Relaxed structures from a DFT study of SF6 adsorbed on bare Ru(0001)

They can include metastable forms and reference structures, such as a clean host or a free molecule. Learned potentials proposed many of the starting structures, and made any amorphous part.

A slab (F6Ru64S), relaxed in r2SCAN+rVV10 with the first 32 atoms held:
71
Lattice="10.788 0 0 -5.394 9.3427 0 0 0 27" pbc="T T F"
Ru 0 1.557 5
Ru 2.697 1.557 5
Ru 5.394 1.557 5
Ru 8.091 1.557 5
Ru -1.349 3.893 5
Ru 1.349 3.893 5
Ru 4.045 3.893 5
Ru 6.743 3.893 5
Ru -2.697 6.229 5
Ru 0 6.229 5
Ru 2.697 6.229 5
Ru 5.394 6.229 5
Ru -4.045 8.564 5
Ru -1.349 8.564 5
Ru 1.349 8.564 5
Ru 4.045 8.564 5
Ru 1.349 0.779 7.126
Ru 4.045 0.779 7.126
Ru 6.743 0.779 7.126
Ru 9.44 0.779 7.126
Ru 0 3.114 7.126
Ru 2.697 3.114 7.126
Ru 5.394 3.114 7.126
Ru 8.091 3.114 7.126
Ru -1.349 5.45 7.126
Ru 1.349 5.45 7.126
Ru 4.045 5.45 7.126
Ru 6.743 5.45 7.126
Ru -2.697 7.786 7.126
Ru 0 7.786 7.126
Ru 2.697 7.786 7.126
Ru 5.394 7.786 7.126
Ru 0.009 1.552 9.248
Ru 2.707 1.552 9.247
Ru 5.403 1.552 9.247
Ru 8.101 1.552 9.248
Ru -1.339 3.888 9.248
Ru 1.358 3.888 9.248
Ru 4.055 3.887 9.247
Ru 6.752 3.888 9.248
Ru -2.688 6.223 9.248
Ru 0.01 6.223 9.247
Ru 2.706 6.223 9.247
Ru 5.404 6.223 9.247
Ru -4.036 8.559 9.247
Ru -1.339 8.559 9.247
Ru 1.358 8.559 9.247
Ru 4.055 8.56 9.247
Ru 1.353 0.775 11.297
Ru 4.051 0.776 11.298
Ru 6.747 0.775 11.297
Ru 9.445 0.772 11.296
Ru 0.01 3.109 11.297
Ru 2.702 3.112 11.297
Ru 5.398 3.112 11.297
Ru 8.091 3.108 11.297
Ru 1.357 5.449 11.296
Ru 4.05 5.446 11.297
Ru 6.744 5.449 11.296
Ru -1.343 5.454 11.297
Ru -2.693 7.784 11.297
Ru 0.005 7.784 11.297
Ru 2.701 7.783 11.297
Ru 5.4 7.784 11.297
F -0.253 3.268 14.43
F 8.303 3.258 14.417
F -1.377 5.197 14.415
S -1.377 3.912 15.337
F -1.377 2.629 16.246
F -2.499 4.554 16.231
F -0.271 4.564 16.244

A slab (F6Ru64S), relaxed in r2SCAN+rVV10 with the first 32 atoms held:
71
Lattice="10.788 0 0 -5.394 9.3427 0 0 0 27" pbc="T T F"
Ru 0 1.557 5
Ru 2.697 1.557 5
Ru 5.394 1.557 5
Ru 8.091 1.557 5
Ru -1.349 3.893 5
Ru 1.349 3.893 5
Ru 4.045 3.893 5
Ru 6.743 3.893 5
Ru -2.697 6.229 5
Ru 0 6.229 5
Ru 2.697 6.229 5
Ru 5.394 6.229 5
Ru -4.045 8.564 5
Ru -1.349 8.564 5
Ru 1.349 8.564 5
Ru 4.045 8.564 5
Ru 1.349 0.779 7.126
Ru 4.045 0.779 7.126
Ru 6.743 0.779 7.126
Ru 9.44 0.779 7.126
Ru 0 3.114 7.126
Ru 2.697 3.114 7.126
Ru 5.394 3.114 7.126
Ru 8.091 3.114 7.126
Ru -1.349 5.45 7.126
Ru 1.349 5.45 7.126
Ru 4.045 5.45 7.126
Ru 6.743 5.45 7.126
Ru -2.697 7.786 7.126
Ru 0 7.786 7.126
Ru 2.697 7.786 7.126
Ru 5.394 7.786 7.126
Ru 0.01 1.552 9.248
Ru 2.706 1.552 9.248
Ru 5.403 1.552 9.247
Ru 8.101 1.552 9.248
Ru -1.339 3.887 9.248
Ru 1.358 3.887 9.248
Ru 4.054 3.887 9.247
Ru 6.753 3.887 9.247
Ru -2.687 6.224 9.247
Ru 0.01 6.223 9.246
Ru 2.706 6.223 9.247
Ru 5.404 6.224 9.247
Ru -4.036 8.559 9.248
Ru -1.339 8.559 9.247
Ru 1.358 8.559 9.247
Ru 4.055 8.559 9.248
Ru 1.358 0.773 11.297
Ru 4.051 0.776 11.297
Ru 6.747 0.776 11.297
Ru 9.439 0.773 11.297
Ru 0.005 3.118 11.297
Ru 2.705 3.114 11.296
Ru 5.399 3.111 11.297
Ru 8.093 3.113 11.296
Ru -1.344 5.448 11.297
Ru 1.354 5.448 11.297
Ru 4.05 5.448 11.297
Ru 6.748 5.448 11.297
Ru -2.692 7.782 11.297
Ru 0.005 7.783 11.298
Ru 2.701 7.782 11.297
Ru 5.399 7.779 11.296
F 1.121 0.932 14.424
F 9.677 0.934 14.426
F 0.007 2.867 14.407
S 0.006 1.586 15.336
F -1.106 2.239 16.233
F 1.122 2.237 16.231
F 0.006 0.308 16.25

A slab (F6Ru64S), relaxed in r2SCAN+rVV10 with the first 32 atoms held:
71
Lattice="10.788 0 0 -5.394 9.3427 0 0 0 27" pbc="T T F"
Ru 0 1.557 5
Ru 2.697 1.557 5
Ru 5.394 1.557 5
Ru 8.091 1.557 5
Ru -1.349 3.893 5
Ru 1.349 3.893 5
Ru 4.045 3.893 5
Ru 6.743 3.893 5
Ru -2.697 6.229 5
Ru 0 6.229 5
Ru 2.697 6.229 5
Ru 5.394 6.229 5
Ru -4.045 8.564 5
Ru -1.349 8.564 5
Ru 1.349 8.564 5
Ru 4.045 8.564 5
Ru 1.349 0.779 7.126
Ru 4.045 0.779 7.126
Ru 6.743 0.779 7.126
Ru 9.44 0.779 7.126
Ru 0 3.114 7.126
Ru 2.697 3.114 7.126
Ru 5.394 3.114 7.126
Ru 8.091 3.114 7.126
Ru -1.349 5.45 7.126
Ru 1.349 5.45 7.126
Ru 4.045 5.45 7.126
Ru 6.743 5.45 7.126
Ru -2.697 7.786 7.126
Ru 0 7.786 7.126
Ru 2.697 7.786 7.126
Ru 5.394 7.786 7.126
Ru 2.705 1.553 9.241
Ru 8.1 1.552 9.242
Ru -1.337 3.89 9.248
Ru 1.354 3.889 9.246
Ru -2.686 6.227 9.246
Ru 0.008 6.224 9.247
Ru 2.703 6.226 9.246
Ru 5.402 6.224 9.241
Ru -1.341 8.556 9.246
Ru 1.357 8.556 9.248
Ru 0.009 1.549 9.256
Ru 5.402 1.548 9.26
Ru 4.05 3.89 9.26
Ru 6.755 3.891 9.26
Ru -4.044 8.563 9.256
Ru 4.057 8.561 9.256
Ru 1.39 0.799 11.306
Ru 4.069 0.782 11.288
Ru 6.728 0.781 11.288
Ru 9.409 0.797 11.307
Ru 0.006 3.149 11.283
Ru 2.718 3.128 11.288
Ru 5.4 3.111 11.29
Ru 8.082 3.126 11.288
Ru 4.045 5.425 11.288
Ru 6.751 5.428 11.287
Ru -1.338 5.454 11.3
Ru 1.346 5.452 11.3
Ru 5.397 7.74 11.306
Ru -2.665 7.767 11.282
Ru 0.002 7.775 11.3
Ru 2.67 7.764 11.283
F 1.689 0.955 13.312
F 9.131 0.966 13.317
F 5.402 7.407 13.313
S -5.383 9.342 14.483
F 0.016 1.321 15.322
F -4.243 8.68 15.329
F 4.26 8.687 15.326

A slab (F6Ru64S), relaxed in rev-vdW-DF2 with the first 32 atoms held:
71
Lattice="10.8452 0 0 -5.4226 9.3922 0 0 0 27.1431" pbc="T T F"
Ru 0 1.565 5.026
Ru 2.711 1.565 5.026
Ru 5.423 1.565 5.026
Ru 8.134 1.565 5.026
Ru -1.356 3.914 5.026
Ru 1.356 3.914 5.026
Ru 4.066 3.914 5.026
Ru 6.779 3.914 5.026
Ru -2.711 6.262 5.026
Ru 0 6.262 5.026
Ru 2.711 6.262 5.026
Ru 5.423 6.262 5.026
Ru -4.066 8.609 5.026
Ru -1.356 8.609 5.026
Ru 1.356 8.609 5.026
Ru 4.066 8.609 5.026
Ru 1.356 0.783 7.164
Ru 4.066 0.783 7.164
Ru 6.779 0.783 7.164
Ru 9.49 0.783 7.164
Ru 0 3.131 7.164
Ru 2.711 3.131 7.164
Ru 5.423 3.131 7.164
Ru 8.134 3.131 7.164
Ru -1.356 5.479 7.164
Ru 1.356 5.479 7.164
Ru 4.066 5.479 7.164
Ru 6.779 5.479 7.164
Ru -2.711 7.827 7.164
Ru 0 7.827 7.164
Ru 2.711 7.827 7.164
Ru 5.423 7.827 7.164
Ru 0.007 1.562 9.295
Ru 2.719 1.561 9.295
Ru 5.43 1.561 9.295
Ru 8.141 1.561 9.295
Ru -1.349 3.909 9.295
Ru 1.363 3.909 9.295
Ru 4.074 3.909 9.295
Ru 6.785 3.91 9.295
Ru -2.704 6.258 9.295
Ru 0.007 6.258 9.295
Ru 2.718 6.258 9.295
Ru 5.43 6.257 9.295
Ru -4.06 8.606 9.295
Ru -1.349 8.606 9.295
Ru 1.363 8.606 9.295
Ru 4.074 8.606 9.295
Ru 1.358 0.781 11.358
Ru 4.07 0.781 11.359
Ru 6.781 0.781 11.358
Ru 9.493 0.78 11.358
Ru 0.006 3.128 11.358
Ru 2.714 3.129 11.358
Ru 5.425 3.129 11.358
Ru 8.134 3.127 11.357
Ru -1.352 5.481 11.357
Ru 1.36 5.478 11.358
Ru 4.07 5.477 11.358
Ru 6.779 5.478 11.357
Ru -2.709 7.826 11.358
Ru 0.003 7.826 11.358
Ru 2.714 7.825 11.358
Ru 5.426 7.825 11.358
F -1.455 5.297 14.639
F -0.32 3.346 14.718
F 8.268 3.336 14.654
S -1.476 4.015 15.597
F -1.498 2.735 16.544
F -2.633 4.684 16.465
F -0.377 4.693 16.529

A slab (F6Ru64S), relaxed in vdW-DF2 with the first 32 atoms held:
71
Lattice="11.1785 0 0 -5.5893 9.6809 0 0 0 27.9774" pbc="T T F"
Ru 0 1.613 5.181
Ru 2.795 1.613 5.181
Ru 5.589 1.613 5.181
Ru 8.384 1.613 5.181
Ru -1.398 4.034 5.181
Ru 1.398 4.034 5.181
Ru 4.191 4.034 5.181
Ru 6.987 4.034 5.181
Ru -2.795 6.455 5.181
Ru 0 6.455 5.181
Ru 2.795 6.455 5.181
Ru 5.589 6.455 5.181
Ru -4.191 8.874 5.181
Ru -1.398 8.874 5.181
Ru 1.398 8.874 5.181
Ru 4.191 8.874 5.181
Ru 1.398 0.807 7.384
Ru 4.191 0.807 7.384
Ru 6.987 0.807 7.384
Ru 9.782 0.807 7.384
Ru 0 3.227 7.384
Ru 2.795 3.227 7.384
Ru 5.589 3.227 7.384
Ru 8.384 3.227 7.384
Ru -1.398 5.647 7.384
Ru 1.398 5.647 7.384
Ru 4.191 5.647 7.384
Ru 6.987 5.647 7.384
Ru -2.795 8.068 7.384
Ru 0 8.068 7.384
Ru 2.795 8.068 7.384
Ru 5.589 8.068 7.384
Ru 0.003 1.614 9.581
Ru 2.803 1.609 9.575
Ru 5.593 1.609 9.574
Ru 8.39 1.614 9.581
Ru -1.393 4.031 9.608
Ru 1.398 4.031 9.581
Ru 4.198 4.025 9.593
Ru 6.997 4.029 9.58
Ru -2.785 6.448 9.58
Ru 0.002 6.449 9.581
Ru 2.799 6.45 9.582
Ru 5.597 6.45 9.583
Ru -4.182 8.874 9.593
Ru -1.391 8.874 9.574
Ru 1.398 8.874 9.592
Ru 4.198 8.872 9.581
Ru 1.406 0.779 11.694
Ru 4.192 0.807 11.707
Ru 6.982 0.776 11.696
Ru 9.781 0.751 11.69
Ru 0.039 3.205 11.718
Ru 2.824 3.233 11.694
Ru 5.564 3.233 11.695
Ru 8.35 3.203 11.721
Ru 4.195 5.643 11.7
Ru -1.393 5.688 11.721
Ru 1.445 5.676 11.69
Ru 6.945 5.671 11.69
Ru -2.812 8.086 11.695
Ru 0.024 8.087 11.695
Ru 2.797 8.066 11.7
Ru 5.594 8.067 11.7
F 0.263 3.074 13.798
F 8.129 3.079 13.801
F -1.394 5.942 13.802
S -1.393 4.031 15.109
F -1.395 2.666 15.981
F -2.575 4.716 15.98
F -0.209 4.713 15.98

A slab (F6Ru64S), relaxed in rev-vdW-DF2 with the first 32 atoms held:
71
Lattice="10.8452 0 0 -5.4226 9.3922 0 0 0 27.1431" pbc="T T F"
Ru 0 1.565 5.026
Ru 2.711 1.565 5.026
Ru 5.423 1.565 5.026
Ru 8.134 1.565 5.026
Ru -1.356 3.914 5.026
Ru 1.356 3.914 5.026
Ru 4.066 3.914 5.026
Ru 6.779 3.914 5.026
Ru -2.711 6.262 5.026
Ru 0 6.262 5.026
Ru 2.711 6.262 5.026
Ru 5.423 6.262 5.026
Ru -4.066 8.609 5.026
Ru -1.356 8.609 5.026
Ru 1.356 8.609 5.026
Ru 4.066 8.609 5.026
Ru 1.356 0.783 7.164
Ru 4.066 0.783 7.164
Ru 6.779 0.783 7.164
Ru 9.49 0.783 7.164
Ru 0 3.131 7.164
Ru 2.711 3.131 7.164
Ru 5.423 3.131 7.164
Ru 8.134 3.131 7.164
Ru -1.356 5.479 7.164
Ru 1.356 5.479 7.164
Ru 4.066 5.479 7.164
Ru 6.779 5.479 7.164
Ru -2.711 7.827 7.164
Ru 0 7.827 7.164
Ru 2.711 7.827 7.164
Ru 5.423 7.827 7.164
Ru 0.015 1.557 9.276
Ru 2.71 1.558 9.277
Ru 5.434 1.558 9.292
Ru 8.136 1.557 9.293
Ru -1.348 3.916 9.292
Ru 1.362 3.9 9.329
Ru 4.074 3.915 9.293
Ru 6.784 3.91 9.347
Ru -2.699 6.256 9.292
Ru 0.012 6.26 9.294
Ru 2.715 6.259 9.295
Ru 5.424 6.255 9.292
Ru -4.061 8.614 9.277
Ru -1.36 8.612 9.332
Ru 1.363 8.6 9.294
Ru 4.081 8.611 9.329
Ru 6.78 0.738 11.337
Ru -1.316 5.5 11.337
Ru 4.036 5.496 11.339
Ru 4.102 0.805 11.352
Ru 9.46 0.806 11.35
Ru -0.035 3.145 11.35
Ru 2.759 3.146 11.355
Ru 5.394 3.11 11.353
Ru 8.176 3.106 11.353
Ru 1.359 5.497 11.358
Ru 6.782 5.514 11.353
Ru -2.713 7.785 11.352
Ru 0.022 7.814 11.357
Ru 2.697 7.815 11.358
Ru 5.433 7.777 11.355
Ru 1.358 0.781 11.586
F 4.107 2.384 13.026
F 9.43 2.382 13.027
F 6.769 6.99 13.026
S 1.357 0.784 13.62
F 0.203 0.115 14.523
F 2.514 0.122 14.526
F 1.352 2.12 14.52

A slab (F6Ru64S), relaxed in vdW-DF2 with the first 32 atoms held:
71
Lattice="11.1785 0 0 -5.5893 9.6809 0 0 0 27.9774" pbc="T T F"
Ru 0 1.613 5.181
Ru 2.795 1.613 5.181
Ru 5.589 1.613 5.181
Ru 8.384 1.613 5.181
Ru -1.398 4.034 5.181
Ru 1.398 4.034 5.181
Ru 4.191 4.034 5.181
Ru 6.987 4.034 5.181
Ru -2.795 6.455 5.181
Ru 0 6.455 5.181
Ru 2.795 6.455 5.181
Ru 5.589 6.455 5.181
Ru -4.191 8.874 5.181
Ru -1.398 8.874 5.181
Ru 1.398 8.874 5.181
Ru 4.191 8.874 5.181
Ru 1.398 0.807 7.384
Ru 4.191 0.807 7.384
Ru 6.987 0.807 7.384
Ru 9.782 0.807 7.384
Ru 0 3.227 7.384
Ru 2.795 3.227 7.384
Ru 5.589 3.227 7.384
Ru 8.384 3.227 7.384
Ru -1.398 5.647 7.384
Ru 1.398 5.647 7.384
Ru 4.191 5.647 7.384
Ru 6.987 5.647 7.384
Ru -2.795 8.068 7.384
Ru 0 8.068 7.384
Ru 2.795 8.068 7.384
Ru 5.589 8.068 7.384
Ru 0.02 1.602 9.563
Ru 2.788 1.604 9.563
Ru 5.601 1.607 9.576
Ru 8.383 1.606 9.577
Ru -1.391 4.038 9.577
Ru 1.403 4.019 9.618
Ru 4.199 4.037 9.577
Ru 6.992 4.031 9.637
Ru -2.782 6.447 9.576
Ru 5.59 6.446 9.577
Ru 0.011 6.453 9.578
Ru 2.797 6.453 9.579
Ru -4.187 8.885 9.563
Ru -1.405 8.879 9.621
Ru 1.404 8.865 9.579
Ru 4.207 8.877 9.618
Ru 4.23 0.824 11.696
Ru 6.987 0.756 11.682
Ru 9.747 0.826 11.694
Ru -0.033 3.247 11.694
Ru 2.84 3.25 11.699
Ru 5.562 3.208 11.698
Ru 8.423 3.205 11.698
Ru -1.353 5.673 11.682
Ru 1.401 5.665 11.702
Ru 4.154 5.67 11.683
Ru 6.99 5.68 11.698
Ru -2.791 8.026 11.695
Ru 5.592 8.018 11.698
Ru 0.019 8.056 11.701
Ru 2.781 8.056 11.702
Ru 1.397 0.807 11.991
F 4.248 2.466 13.405
F 9.705 2.466 13.407
F 6.975 7.191 13.405
S 1.393 0.811 14.058
F 0.206 0.125 14.99
F 2.578 0.131 14.998
F 1.388 2.184 14.988
